Relaxed crystal structures

VMn2CoSb2 (P-4m2), relaxed in r2SCAN:
{"group": "P-4m2", "cell": {"a": 4.169, "c": 6.147}, "sites": [["V", "1a", 0, 0, 0], ["Co", "1b", 0.5, 0.5, 0], ["Mn", "2g", 0, 0.5, 0.2586], ["Sb", "2g", 0, 0.5, 0.7201]]}

TcMn3Sb2 (P-4m2), relaxed in r2SCAN:
{"group": "P-4m2", "cell": {"a": 4.06, "c": 6.58}, "sites": [["Tc", "1a", 0, 0, 0], ["Mn", "1b", 0.5, 0.5, 0], ["Mn", "2g", 0, 0.5, 0.2845], ["Sb", "2g", 0, 0.5, 0.7116]]}

ReMn3Sb2 (P-4m2), relaxed in r2SCAN:
{"group": "P-4m2", "cell": {"a": 4.057, "c": 6.564}, "sites": [["Re", "1a", 0, 0, 0], ["Mn", "1b", 0.5, 0.5, 0], ["Mn", "2g", 0, 0.5, 0.2796], ["Sb", "2g", 0, 0.5, 0.7095]]}

Mn4CuSn2Sb2 (Pmm2), relaxed in r2SCAN:
{"group": "Pmm2", "cell": {"a": 4.19, "b": 5.776, "c": 7.348}, "sites": [["Mn", "2g", 0, 0.2595, 0], ["Mn", "2h", 0.5, 0.247, 0.5001], ["Sn", "1a", 0, 0, 0.3109], ["Sn", "1c", 0.5, 0, 0.8655], ["Cu", "1a", 0, 0, 0.66], ["Sb", "1b", 0, 0.5, 0.6676], ["Sb", "1d", 0.5, 0.5, 0.1697]]}

Mn4CoSb4 (Pmm2), relaxed in r2SCAN:
{"group": "Pmm2", "cell": {"a": 4.215, "b": 5.733, "c": 7.287}, "sites": [["Mn", "2g", 0, 0.2588, 0], ["Mn", "2h", 0.5, 0.2425, 0.5059], ["Sb", "1a", 0, 0, 0.3173], ["Sb", "1c", 0.5, 0, 0.8601], ["Co", "1a", 0, 0, 0.6664], ["Sb", "1b", 0, 0.5, 0.6657], ["Sb", "1d", 0.5, 0.5, 0.1728]]}

CrMn3NiSb4 (Pm), relaxed in r2SCAN:
{"group": "Pm", "cell": {"a": 6.148, "b": 4.132, "c": 7.158, "beta": 89.87}, "sites": [["Cr", "1a", 0.258, 0, 0], ["Mn", "1a", 0.741, 0, 0.0064], ["Mn", "1b", 0.2432, 0.5, 0.5042], ["Mn", "1b", 0.7444, 0.5, 0.493], ["Ni", "1a", -0.0975, 0, 0.6672], ["Sb", "1a", 0.008, 0, 0.3241], ["Sb", "1b", 0.0058, 0.5, 0.8491], ["Sb", "1a", 0.4919, 0, 0.6681], ["Sb", "1b", 0.4945, 0.5, 0.1682]]}
